Relaxed structures from a DFT study of the I2 stacking fault on (0001) in a random wurtzite Al0.917Sc0.083N alloy

They can include metastable forms and reference structures, such as a clean host or a free molecule. Learned potentials proposed many of the starting structures, and made any amorphous part.

The alloy (Al66N72Sc6), relaxed in r2SCAN:
144
Lattice="9.4365 -5.4482 0 0 10.8963 0 -1.5727 -0.908 15.077" pbc="T T T"
Sc 4.705 -2.708 0.245
Al 3.107 5.452 0.234
Al 7.887 -2.74 0.285
Al 0.002 -0.003 0.287
Al 3.134 0.048 0.274
Al 6.309 0.028 0.285
Al 1.541 2.711 0.254
Al 4.74 2.719 0.267
Al 7.888 2.718 0.289
Al -0.004 5.439 0.268
Al 6.317 5.418 0.307
Al 1.536 8.168 0.278
N 3.128 5.592 2.122
N 7.841 -2.724 2.206
N -0.009 -0.015 2.206
N 3.144 0.014 2.193
N 6.315 -0.021 2.201
N 4.824 2.644 2.151
N 1.453 2.657 2.151
N 7.912 2.704 2.197
N 0.007 5.446 2.182
N 1.567 8.203 2.196
N 4.714 -2.672 2.309
N 6.288 5.441 2.289
Al 7.901 -4.52 2.828
Al 3.124 -1.786 2.833
Al 6.297 -1.804 2.835
Al 1.558 0.891 2.805
Al 4.746 0.874 2.802
Al 7.878 0.893 2.805
Al -0.025 3.634 2.792
Sc 3.148 3.64 2.79
Al 6.332 3.555 2.787
Al 1.555 6.398 2.792
Al 4.673 6.413 2.806
Al 0.003 9.081 2.813
N 8.008 -4.46 4.748
N 3.112 -1.784 4.729
N 6.289 -1.808 4.726
N 1.614 0.921 4.712
N 4.717 0.874 4.706
N 7.876 0.87 4.709
N 6.289 3.434 4.661
N 0.035 3.665 4.689
N 1.543 6.365 4.695
N 4.55 6.438 4.675
N -0.003 9.073 4.715
N 3.161 3.638 4.849
Sc 6.246 5.415 5.186
Al 4.686 -2.688 5.297
Al 7.898 -2.642 5.29
Al 0.081 -0.015 5.314
Al 3.161 0.003 5.322
Al 6.293 0.002 5.319
Al 1.565 2.728 5.328
Al 4.717 2.657 5.349
Al 7.878 2.671 5.3
Al 0.007 5.453 5.31
Al 3.088 5.476 5.347
Al 1.572 8.167 5.307
N 4.723 -2.726 7.209
N 7.868 -2.537 7.161
N 0.152 -0.086 7.217
N 3.196 -0.008 7.224
N 6.283 0.032 7.224
N 1.555 2.733 7.217
N 7.861 2.716 7.197
N 6.138 5.362 7.232
N 0.012 5.478 7.215
N 3.108 5.457 7.234
N 1.603 8.14 7.202
N 4.706 2.685 7.251
Sc 7.849 -4.513 7.714
Al 3.149 -1.825 7.802
Al 6.275 -1.775 7.801
Al 1.647 0.922 7.789
Al 7.868 0.908 7.806
Al 3.14 3.639 7.795
Al 6.274 3.589 7.823
Al 0.012 3.679 7.818
Al 1.568 6.356 7.831
Al 4.662 6.357 7.83
Al 0.031 9.008 7.788
Al 4.731 0.902 7.858
N 3.136 -1.827 9.707
N 6.27 -1.812 9.703
N 7.867 0.883 9.702
N 1.705 1.001 9.655
N -0.001 3.627 9.722
N 6.312 3.628 9.719
N 3.157 3.665 9.702
N 1.575 6.328 9.729
N 4.685 6.366 9.734
N 0.002 8.913 9.67
N 7.749 -4.468 9.756
N 4.752 0.914 9.791
Al 4.712 -2.721 10.317
Al 7.839 -2.691 10.332
Sc 0.023 -0.015 10.28
Al 3.151 -0.005 10.28
Al 6.332 -0.026 10.304
Al 7.857 2.677 10.318
Al 1.605 2.76 10.307
Al 4.721 2.774 10.3
Al -0.002 5.438 10.307
Al 3.14 5.453 10.326
Al 6.252 5.451 10.314
Al 1.58 8.126 10.314
N 2.999 -0.053 12.147
N 4.71 -2.72 12.231
N 7.873 -2.742 12.234
N 6.428 -0.091 12.182
N 1.581 2.733 12.222
N 7.86 2.709 12.233
N 4.717 2.893 12.182
N 0.006 5.426 12.197
N 3.133 5.48 12.234
N 6.298 5.457 12.213
N 1.553 8.155 12.221
N -0.022 -0.013 12.341
Sc 4.722 0.912 12.733
Al 7.848 -4.545 12.834
Al 6.311 -1.852 12.832
Al 3.111 -1.808 12.787
Al 1.541 0.918 12.842
Al 7.901 0.885 12.822
Al -0.004 3.624 12.811
Al 3.136 3.68 12.831
Al 6.306 3.667 12.829
Al 1.539 6.346 12.785
Al 4.736 6.343 12.807
Al -0.005 9.063 12.855
N 7.856 -4.556 14.744
N 6.286 -1.832 14.75
N 3.144 -1.659 14.687
N 7.852 0.893 14.737
N -0.02 3.61 14.73
N 1.44 6.308 14.67
N 4.827 6.276 14.717
N 1.57 0.948 14.754
N 4.749 0.926 14.81
N 3.146 3.643 14.761
N 6.307 3.615 14.76
N 0.003 9.075 14.767

The alloy (Al66N72Sc6), relaxed in r2SCAN:
144
Lattice="9.4365 -5.4482 0 0 10.8963 0 0 1.8161 15.074" pbc="T T T"
Al 6.318 5.434 0.234
Al 4.679 8.175 0.234
Al 7.879 -2.756 0.324
Al 3.104 0.001 0.27
Sc 6.275 0.005 0.263
Al 1.568 2.721 0.29
Al 4.701 2.781 0.297
Al 7.896 2.765 0.284
Al 0.03 5.43 0.274
Al 3.116 5.433 0.252
Al 1.572 8.159 0.284
Al 0.014 10.885 0.278
N 3.028 5.381 2.15
N 6.407 5.358 2.122
N 4.703 8.315 2.123
N 3.14 0.033 2.192
N 9.417 0 2.199
N 1.56 2.712 2.208
N 4.71 2.745 2.211
N 7.9 2.715 2.201
N 1.584 8.168 2.193
N 0.042 10.872 2.188
N 7.855 -2.731 2.302
N 6.287 0.051 2.323
Al 6.243 -1.758 2.815
Al 1.572 0.908 2.807
Al 4.695 0.942 2.837
Al 7.874 0.926 2.832
Al 3.125 3.618 2.812
Al 6.323 3.597 2.799
Al 0.035 3.655 2.83
Al 7.903 6.275 2.783
Al 1.551 6.357 2.795
Sc 4.73 6.357 2.779
Al 0.02 9.066 2.812
Al 3.13 9.124 2.792
N 6.122 -1.733 4.681
N 1.567 0.901 4.711
N 4.683 0.942 4.732
N 7.864 0.92 4.724
N 3.185 3.647 4.717
N 6.291 3.599 4.705
N 0.143 3.715 4.749
N 7.859 6.154 4.657
N 1.609 6.388 4.69
N 0.014 9.043 4.713
N 3.117 9.091 4.695
N 4.736 6.36 4.842
Sc 7.818 -2.76 5.18
Al 3.144 -0.004 5.307
Al 6.259 0.039 5.297
Al 1.652 2.71 5.313
Al 4.734 2.729 5.322
Al 7.866 2.728 5.321
Al 0.035 5.532 5.292
Al 3.138 5.452 5.329
Al 1.581 8.178 5.309
Al 4.661 8.199 5.345
Al 0.013 10.843 5.301
Al 6.29 5.38 5.352
N 7.71 -2.81 7.226
N 3.174 -0.032 7.201
N 6.297 0.001 7.21
N 1.724 2.638 7.215
N 4.769 2.717 7.226
N 7.855 2.757 7.227
N 9.432 5.44 7.198
N 3.128 5.456 7.218
N 0.005 5.636 7.164
N 1.584 8.201 7.213
N 4.681 8.181 7.23
N 6.279 5.409 7.255
Sc 9.42 -1.791 7.712
Al 6.235 -1.815 7.826
Al 1.602 0.838 7.785
Al 4.721 0.899 7.802
Al 7.848 0.95 7.803
Al 3.219 3.644 7.792
Al 7.848 6.318 7.822
Al 1.586 6.405 7.82
Al 4.711 6.365 7.794
Al 0.006 9.078 7.809
Al 3.14 9.078 7.826
Al 6.303 3.625 7.864
N 6.257 -1.803 9.73
N 1.571 0.744 9.663
N 4.706 0.894 9.708
N 7.847 0.913 9.706
N 3.278 3.717 9.66
N 1.577 6.354 9.724
N 4.726 6.392 9.697
N 7.887 6.361 9.719
N 3.147 9.047 9.719
N 0.007 9.051 9.707
N 9.321 -1.748 9.752
N 6.323 3.637 9.803
Al 7.82 -2.709 10.324
Al 3.143 -0.056 10.301
Al 6.286 0.005 10.314
Al 9.42 0.029 10.324
Sc 1.591 2.707 10.288
Al 4.721 2.71 10.293
Al 7.908 2.696 10.312
Al 9.429 5.4 10.311
Al 3.18 5.479 10.306
Al 6.293 5.508 10.286
Al 1.578 8.163 10.321
Al 4.712 8.181 10.324
N 7.86 -2.688 12.234
N 3.099 -0.039 12.195
N 6.287 0.016 12.227
N 4.574 2.649 12.17
N 8.001 2.632 12.196
N 0.031 5.421 12.218
N 3.161 5.445 12.219
N 9.427 5.428 12.219
N 6.289 5.642 12.158
N 1.595 8.153 12.222
N 4.707 8.212 12.229
N 1.546 2.706 12.352
Sc 6.29 3.67 12.705
Al 6.287 -1.799 12.828
Al 1.559 0.878 12.848
Al 4.651 0.869 12.772
Al 7.912 0.856 12.814
Al 1.581 6.341 12.811
Al 4.705 6.411 12.816
Al 7.884 6.402 12.803
Al 0.041 9.058 12.827
Al 3.132 9.072 12.82
Al 9.425 -1.814 12.856
Al 3.115 3.631 12.854
N 7.974 0.822 14.722
N 4.58 0.858 14.659
N 1.577 6.334 14.722
N 4.707 6.393 14.734
N 7.897 6.374 14.71
N 0.005 9.067 14.746
N 3.123 9.057 14.737
N 6.289 -1.807 14.758
N 1.555 0.881 14.755
N -0.001 3.617 14.784
N 3.151 3.646 14.766
N 6.292 3.79 14.778

The alloy (Al66N72Sc6), relaxed in r2SCAN:
144
Lattice="9.4365 -5.4482 0 0 10.8963 0 1.5727 -0.908 15.076" pbc="T T T"
Al 6.255 5.453 0.227
Sc 7.84 -2.706 0.254
Al 3.144 -0.004 0.285
Al 6.273 0.042 0.295
Al 9.454 0.033 0.263
Al 1.597 2.712 0.284
Al 4.684 2.721 0.28
Al 7.901 2.716 0.261
Al 3.139 5.441 0.272
Al 9.461 5.421 0.32
Al 1.586 8.155 0.281
Al 4.675 8.172 0.267
N 7.993 2.639 2.143
N 6.277 5.59 2.118
N 4.711 -2.693 2.188
N 3.136 -0.014 2.205
N 6.286 0.006 2.208
N 9.461 -0.016 2.184
N 1.552 2.728 2.206
N 4.593 2.663 2.174
N 3.151 5.446 2.184
N 1.616 8.145 2.189
N 7.857 -2.672 2.315
N 9.435 5.442 2.299
Al 7.819 -4.483 2.809
Al 6.266 -1.79 2.839
Al 9.443 -1.801 2.83
Al 1.611 0.932 2.83
Al 4.7 0.891 2.812
Al 7.894 0.871 2.799
Al 3.118 3.638 2.802
Sc 6.305 3.633 2.78
Al 9.484 3.556 2.791
Al 1.585 6.339 2.804
Al 4.701 6.397 2.787
Al 3.146 9.078 2.806
N 6.256 -1.787 4.732
N 9.435 -1.805 4.723
N 4.758 0.919 4.717
N 7.864 0.874 4.703
N 9.436 3.435 4.663
N 3.178 3.666 4.695
N 1.584 6.318 4.708
N 4.689 6.365 4.691
N 7.696 6.438 4.677
N 3.141 9.073 4.711
N 1.718 0.991 4.75
N 6.308 3.636 4.842
Sc 9.392 5.416 5.185
Al 7.831 -2.688 5.298
Al 3.225 -0.015 5.318
Al 6.306 0.003 5.319
Al 9.438 0.003 5.321
Al 4.71 2.728 5.327
Al 7.864 2.657 5.347
Al 1.606 2.808 5.293
Al 3.152 5.455 5.309
Al 6.233 5.474 5.344
Al 1.587 8.119 5.301
Al 4.716 8.166 5.305
N 7.87 -2.724 7.211
N 3.295 -0.086 7.224
N 6.341 -0.009 7.22
N 9.429 0.034 7.226
N 4.7 2.731 7.217
N 7.853 2.686 7.249
N 1.576 2.911 7.164
N 9.283 5.363 7.232
N 3.157 5.478 7.212
N 6.253 5.456 7.232
N 4.747 8.14 7.197
N 1.57 8.165 7.198
Sc 1.555 0.936 7.719
Al 6.293 -1.825 7.801
Al 9.421 -1.773 7.802
Al 4.795 0.92 7.791
Al 6.285 3.636 7.791
Al 9.419 3.592 7.824
Al 3.157 3.68 7.82
Al 1.581 6.357 7.807
Al 4.712 6.357 7.827
Al 7.807 6.357 7.828
Al 3.178 9.005 7.788
Al 7.873 0.902 7.857
N 6.279 -1.829 9.705
N 9.419 -1.806 9.705
N 4.858 0.992 9.66
N 3.145 3.629 9.727
N 9.457 3.634 9.722
N 6.301 3.657 9.695
N 1.585 6.335 9.701
N 4.718 6.329 9.719
N 7.827 6.367 9.733
N 3.152 8.908 9.668
N 7.892 0.915 9.786
N 1.453 0.983 9.764
Al 7.857 -2.716 10.309
Sc 3.169 -0.02 10.265
Al 6.301 -0.016 10.296
Al 9.478 -0.012 10.29
Al 1.549 2.76 10.338
Al 4.749 2.752 10.306
Al 7.866 2.772 10.298
Al 3.152 5.441 10.318
Al 6.275 5.446 10.308
Al 9.391 5.458 10.325
Al 1.568 8.13 10.316
Al 4.727 8.12 10.322
N 9.429 -5.418 12.237
N 7.863 -2.707 12.217
N 6.16 -0.08 12.175
N 9.58 -0.053 12.157
N 1.583 2.71 12.247
N 4.72 2.711 12.218
N 7.863 2.892 12.181
N 3.171 5.431 12.219
N 6.258 5.459 12.199
N 4.7 8.142 12.232
N 1.57 8.17 12.228
N 3.133 -0.031 12.318
Al 6.263 -1.845 12.821
Al 9.458 -1.805 12.797
Al 1.582 0.893 12.826
Al 4.689 0.894 12.839
Sc 7.868 0.918 12.751
Al 3.151 3.623 12.823
Al 6.268 3.667 12.813
Al 9.453 3.677 12.825
Al 1.624 6.348 12.809
Al 4.712 6.342 12.825
Al 7.823 6.357 12.776
Al 3.143 9.056 12.86
N 6.288 -1.811 14.744
N 9.428 -1.657 14.694
N 1.672 0.835 14.741
N 4.724 0.895 14.744
N 3.144 3.62 14.743
N 6.267 3.614 14.732
N 4.699 6.341 14.739
N 7.726 6.31 14.661
N 1.604 6.369 14.715
N 7.854 0.95 14.842
N 9.444 3.642 14.758
N 3.155 9.051 14.78

The alloy (Al66N72Sc6), relaxed in r2SCAN:
144
Lattice="9.4365 -5.4482 0 0 10.8963 0 0 -1.8161 15.078" pbc="T T T"
Sc 6.283 -1.82 0.184
Al 1.569 0.914 0.24
Al 3.125 3.656 0.236
Al 6.32 3.658 0.246
Al 4.694 6.323 0.241
Al 7.884 -4.573 0.263
Al 4.683 0.902 0.255
Al 7.895 0.928 0.264
Al 0.034 3.648 0.256
Al 1.566 6.362 0.254
Al 0 9.084 0.272
Al 3.097 9.075 0.264
N 4.723 0.761 2.147
N 3.037 3.71 2.13
N 6.421 3.72 2.147
N 4.688 6.367 2.148
N 7.892 -4.532 2.193
N 3.127 -1.842 2.182
N 9.42 -1.817 2.173
N 1.596 0.916 2.166
N 7.866 0.88 2.167
N 1.541 6.372 2.17
N 0.015 9.092 2.199
N 6.292 -1.855 2.272
Al 4.699 -2.731 2.805
Al 7.871 -2.729 2.807
Al 0.042 0.019 2.792
Al 3.143 -0.037 2.786
Al 6.305 -0.044 2.806
Al 9.432 -0.014 2.788
Al 1.554 2.738 2.77
Sc 4.728 2.727 2.779
Al 7.897 2.69 2.757
Al 3.108 5.482 2.775
Al 6.278 5.509 2.751
Al 1.564 8.166 2.794
N 7.855 2.551 4.65
N 6.137 5.541 4.643
N 4.688 -2.707 4.718
N 7.863 -2.725 4.716
N 3.184 0.008 4.706
N 6.291 -0.025 4.718
N 0.133 0.072 4.736
N 1.607 2.75 4.68
N 0.005 5.412 4.703
N 3.115 5.46 4.688
N 1.567 8.161 4.709
N 4.734 2.733 4.853
Sc 7.812 4.517 5.234
Al 6.261 -3.598 5.313
Al 1.649 -0.925 5.315
Al 4.734 -0.912 5.322
Al 7.864 -0.913 5.325
Al 3.14 1.818 5.334
Al 0.035 1.891 5.296
Al 1.578 4.544 5.309
Al 4.668 4.576 5.338
Al 0.005 7.216 5.301
Al 3.143 7.258 5.314
Al 6.291 1.757 5.357
N 6.297 -3.634 7.222
N 1.724 -0.994 7.217
N 4.767 -0.922 7.227
N 7.856 -0.88 7.232
N 3.128 1.822 7.223
N 9.43 1.81 7.2
N 0.005 2.001 7.17
N 1.586 4.569 7.212
N 4.687 4.554 7.233
N 3.176 7.233 7.208
N 6.282 1.78 7.259
N 7.711 4.46 7.266
Sc 9.43 -5.42 7.732
Al 4.722 -2.735 7.815
Al 7.848 -2.684 7.814
Al 3.22 0.01 7.794
Al 4.714 2.733 7.793
Al 7.847 2.68 7.837
Al 1.587 2.774 7.823
Al 0.007 5.447 7.807
Al 3.141 5.447 7.827
Al 1.602 8.102 7.788
Al 6.302 -0.007 7.858
Al 6.231 5.454 7.851
N 4.711 -2.739 9.724
N 7.843 -2.718 9.722
N 3.277 0.086 9.662
N 1.576 2.727 9.728
N 7.884 2.722 9.73
N 4.73 2.755 9.701
N 0.01 5.424 9.703
N 3.147 5.418 9.721
N 1.574 8.011 9.668
N 9.328 -5.376 9.768
N 6.321 0.005 9.789
N 6.255 5.464 9.755
Al 6.286 -3.626 10.347
Al 9.422 -3.597 10.333
Sc 1.597 -0.925 10.301
Al 4.725 -0.916 10.293
Al 7.905 -0.922 10.303
Al 3.179 1.848 10.309
Al 9.432 1.77 10.317
Al 6.292 1.861 10.303
Al 1.578 4.537 10.323
Al 4.705 4.541 10.327
Al 7.826 4.548 10.323
Al 3.145 7.21 10.312
N 4.572 -0.973 12.166
N 8.007 -0.97 12.176
N 0.03 1.803 12.226
N 3.153 1.816 12.222
N 9.434 1.808 12.223
N 6.291 1.979 12.185
N 1.595 4.536 12.225
N 4.694 4.558 12.225
N 7.871 4.561 12.223
N 3.103 7.233 12.21
N 6.288 -3.623 12.286
N 1.547 -0.92 12.365
Al 9.42 -5.438 12.848
Al 4.64 -2.739 12.793
Al 7.927 -2.729 12.81
Sc 6.29 0.001 12.753
Al 1.581 2.729 12.816
Al 4.706 2.76 12.826
Al 7.885 2.762 12.815
Al 0.044 5.444 12.83
Al 3.138 5.445 12.828
Al 6.286 5.41 12.809
Al 3.114 0.005 12.856
Al 1.558 8.151 12.862
N 4.564 -2.668 14.668
N 7.993 -2.648 14.687
N 1.583 2.744 14.713
N 4.713 2.701 14.733
N 7.893 2.714 14.716
N 6.291 5.285 14.692
N 3.138 5.448 14.732
N 0.014 5.474 14.737
N 9.423 -5.432 14.755
N 3.138 0.031 14.755
N 6.285 0 14.831
N 1.545 8.167 14.759

The alloy (Al66N72Sc6), relaxed in r2SCAN:
144
Lattice="9.4365 -5.4482 0 0 10.8963 0 1.5727 0.908 15.0761" pbc="T T T"
Sc 6.278 -1.808 0.156
Al 1.567 0.919 0.248
Al 6.293 3.603 0.249
Al 4.678 6.339 0.225
Al 7.9 6.336 0.23
Al 4.678 0.926 0.283
Al 7.9 0.92 0.274
Al 0.059 3.644 0.266
Al 3.159 3.641 0.267
Al 9.424 3.617 0.254
Al 1.572 6.359 0.254
Al 3.083 9.09 0.264
N 6.3 3.508 2.147
N 4.599 6.436 2.121
N 7.992 6.43 2.135
N 6.261 -1.801 2.235
N 9.47 -1.806 2.195
N 1.591 0.922 2.187
N 4.698 0.89 2.196
N 7.871 0.875 2.186
N 3.171 3.646 2.181
N 9.425 3.602 2.158
N 1.548 6.354 2.17
N 3.105 9.097 2.179
Al 9.472 5.411 2.747
Al 7.861 -2.674 2.762
Al 3.135 -0.002 2.795
Al 6.28 0.008 2.805
Al 9.436 -0.002 2.792
Al 1.616 2.741 2.794
Al 4.722 2.697 2.793
Al 7.873 2.679 2.788
Al 3.119 5.469 2.773
Sc 6.293 5.463 2.782
Al 1.557 8.159 2.785
Al 4.671 8.206 2.789
N 9.43 5.271 4.642
N 7.723 -2.643 4.657
N 3.141 -0.011 4.711
N 6.272 0.027 4.718
N 9.426 0.002 4.702
N 4.759 2.735 4.711
N 7.862 2.692 4.703
N 1.707 2.795 4.737
N 3.176 5.477 4.682
N 1.574 8.134 4.702
N 4.685 8.18 4.701
N 6.306 5.457 4.857
Sc 9.394 -3.665 5.243
Al 4.722 -0.912 5.31
Al 7.835 -0.879 5.313
Al 3.223 1.801 5.317
Al 6.308 1.815 5.326
Al 9.433 1.811 5.322
Al 4.71 4.545 5.335
Al 7.865 4.478 5.349
Al 1.602 4.616 5.29
Al 3.146 7.268 5.314
Al 6.243 7.299 5.345
Al 1.579 9.937 5.299
N 4.751 -0.937 7.206
N 7.871 -0.911 7.222
N 3.296 1.731 7.219
N 6.342 1.805 7.229
N 9.428 1.844 7.23
N 4.7 4.549 7.223
N 1.575 4.728 7.165
N 3.156 7.295 7.216
N 6.262 7.279 7.238
N 1.566 9.982 7.199
N 9.286 -3.713 7.275
N 7.856 4.502 7.254
Sc 1.567 2.756 7.735
Al 3.175 -0.07 7.786
Al 6.297 -0.01 7.815
Al 9.42 0.04 7.815
Al 4.793 2.737 7.792
Al 9.42 5.402 7.839
Al 3.158 5.499 7.821
Al 6.288 5.457 7.792
Al 1.579 8.172 7.807
Al 4.714 8.173 7.827
Al 7.806 -2.717 7.856
Al 7.876 2.718 7.859
N 3.145 -0.164 9.667
N 6.285 -0.015 9.724
N 9.416 0.003 9.722
N 4.851 2.812 9.659
N 3.15 5.45 9.724
N 9.456 5.444 9.731
N 6.304 5.479 9.7
N 1.583 8.148 9.703
N 4.72 8.143 9.723
N 7.829 -2.706 9.762
N 7.894 2.728 9.791
N 1.464 2.798 9.772
Al 9.4 -3.626 10.326
Al 4.718 -0.96 10.312
Sc 3.173 1.798 10.294
Al 6.296 1.808 10.29
Al 9.48 1.799 10.301
Al 1.561 4.578 10.335
Al 4.752 4.573 10.308
Al 7.864 4.585 10.304
Al 3.151 7.259 10.322
Al 6.277 7.265 10.326
Al 1.567 9.942 10.32
Al 7.858 -0.899 10.354
N 9.445 -3.615 12.228
N 4.674 -0.933 12.21
N 9.583 1.747 12.171
N 6.139 1.752 12.16
N 1.611 4.531 12.227
N 4.73 4.539 12.221
N 7.86 4.7 12.185
N 3.17 7.254 12.224
N 6.265 7.283 12.225
N 1.565 9.978 12.227
N 7.86 -0.893 12.3
N 3.123 1.804 12.354
Sc 7.864 2.715 12.738
Al 7.857 -2.762 12.806
Al 6.206 -0.005 12.802
Al 9.51 -0.005 12.817
Al 1.565 2.737 12.836
Al 3.166 5.449 12.828
Al 6.279 5.484 12.828
Al 9.448 5.481 12.823
Al 1.617 8.16 12.826
Al 4.706 8.174 12.821
Al 3.126 -0.017 12.859
Al 4.686 2.73 12.857
N 6.124 0.078 14.684
N 9.587 0.068 14.697
N 1.575 2.748 14.734
N 6.291 5.428 14.734
N 9.44 5.425 14.733
N 3.187 5.458 14.736
N 7.861 8.011 14.689
N 1.588 8.181 14.727
N 4.7 8.188 14.718
N 3.1 0.002 14.755
N 7.862 2.686 14.805
N 4.708 2.755 14.756

The alloy (Al66N72Sc6), relaxed in r2SCAN:
144
Lattice="9.4365 -5.4482 0 0 10.8963 0 -1.5727 0.908 15.0774" pbc="T T T"
Sc 6.299 -1.812 0.204
Al 1.559 0.9 0.241
Al 3.153 3.604 0.24
Al 4.732 6.337 0.225
Al 1.555 6.374 0.225
Al 3.091 9.083 0.249
Al 4.68 0.918 0.278
Al 7.891 0.937 0.274
Al 0.053 3.646 0.261
Al 6.286 3.627 0.259
Al 7.877 6.33 0.263
Al -0.021 9.08 0.262
N 3.159 3.495 2.137
N 1.459 6.433 2.12
N 4.84 6.434 2.13
N 7.884 -4.525 2.195
N 1.559 0.886 2.169
N 4.713 0.869 2.189
N 7.845 0.907 2.188
N 0.033 3.644 2.179
N 6.285 3.616 2.162
N -0.038 9.097 2.178
N 3.114 9.087 2.154
N 6.32 -1.811 2.309
Al 4.694 -2.676 2.773
Al 7.919 -2.707 2.821
Al 3.129 -0.005 2.785
Al 6.288 0.008 2.819
Al 1.583 2.687 2.783
Al 4.734 2.677 2.784
Al 7.851 2.717 2.79
Al 6.324 5.42 2.752
Al -0.02 5.466 2.776
Sc 3.148 5.452 2.78
Al 1.53 8.204 2.774
Al -0.002 10.894 2.79
N 6.283 5.282 4.647
N 3.123 0.02 4.702
N 6.279 0.015 4.724
N 1.618 2.731 4.704
N 4.72 2.695 4.7
N 7.866 2.694 4.705
N 0.033 5.478 4.684
N 1.54 8.182 4.688
N 4.55 8.256 4.66
N 0 10.888 4.707
N 8.011 -2.653 4.762
N 3.157 5.454 4.854
Sc 6.24 7.247 5.234
Al 4.685 -0.876 5.314
Al 7.894 -0.827 5.297
Al 0.087 1.798 5.324
Al 3.166 1.811 5.317
Al 6.289 1.82 5.331
Al 1.565 4.54 5.335
Al 4.719 4.481 5.349
Al 7.871 4.498 5.299
Al 0.001 7.272 5.311
Al 3.086 7.294 5.347
Al 1.576 9.982 5.306
N 4.723 -0.91 7.222
N 7.867 -0.717 7.17
N 0.157 1.728 7.225
N 3.197 1.803 7.223
N 6.283 1.849 7.235
N 1.553 4.546 7.224
N 7.858 4.537 7.199
N 0.012 7.296 7.214
N 3.111 7.277 7.239
N 1.606 9.957 7.202
N 4.709 4.503 7.252
N 6.137 7.185 7.265
Sc 7.859 -2.693 7.724
Al 3.15 -0.01 7.814
Al 6.274 0.042 7.813
Al 1.651 2.734 7.795
Al 7.871 2.726 7.809
Al 6.273 5.405 7.833
Al 0.013 5.5 7.824
Al 3.141 5.455 7.793
Al 1.567 8.173 7.83
Al 0.033 10.824 7.789
Al 4.729 2.719 7.859
Al 4.657 8.179 7.852
N 3.138 -0.016 9.721
N 6.271 0.005 9.72
N 7.875 2.7 9.705
N 1.707 2.81 9.662
N 6.309 5.445 9.725
N 0.004 5.451 9.729
N 3.158 5.478 9.701
N 1.574 8.143 9.725
N 0.002 10.731 9.669
N 7.753 -2.649 9.762
N 4.748 2.729 9.789
N 4.683 8.19 9.757
Al 4.714 -0.899 10.346
Al 7.85 -0.872 10.335
Sc 0.022 1.799 10.289
Al 3.153 1.806 10.292
Al 6.332 1.8 10.3
Al 7.856 4.496 10.316
Al 1.607 4.572 10.309
Al 4.719 4.585 10.303
Al 0.006 7.26 10.328
Al 3.133 7.264 10.325
Al 6.255 7.271 10.319
Al 1.575 9.935 10.318
N 6.301 -3.615 12.218
N 7.898 -0.92 12.232
N 2.999 1.745 12.161
N 6.432 1.749 12.17
N 1.583 4.535 12.222
N 7.852 4.533 12.22
N 4.714 4.701 12.184
N 0.024 7.257 12.233
N 3.125 7.283 12.223
N 1.534 9.959 12.218
N 4.719 -0.891 12.284
N -0.031 1.8 12.35
Sc 4.716 2.72 12.746
Al 7.848 -2.716 12.846
Al 3.073 -0.012 12.806
Al 6.358 -0.003 12.817
Al 1.538 2.717 12.844
Al 7.9 2.72 12.818
Al 0.019 5.446 12.827
Al 3.132 5.484 12.826
Al 6.3 5.486 12.823
Al 4.719 8.144 12.795
Al 1.57 8.168 12.829
Al -0.022 10.874 12.853
N 3.003 0.063 14.69
N 6.435 0.079 14.7
N 1.558 2.724 14.733
N 7.863 2.752 14.714
N 3.137 5.429 14.734
N 6.289 5.434 14.734
N 0.04 5.457 14.736
N 4.735 8.032 14.668
N 1.578 8.171 14.736
N -0.043 10.884 14.747
N 7.85 -2.71 14.754
N 4.708 2.708 14.819
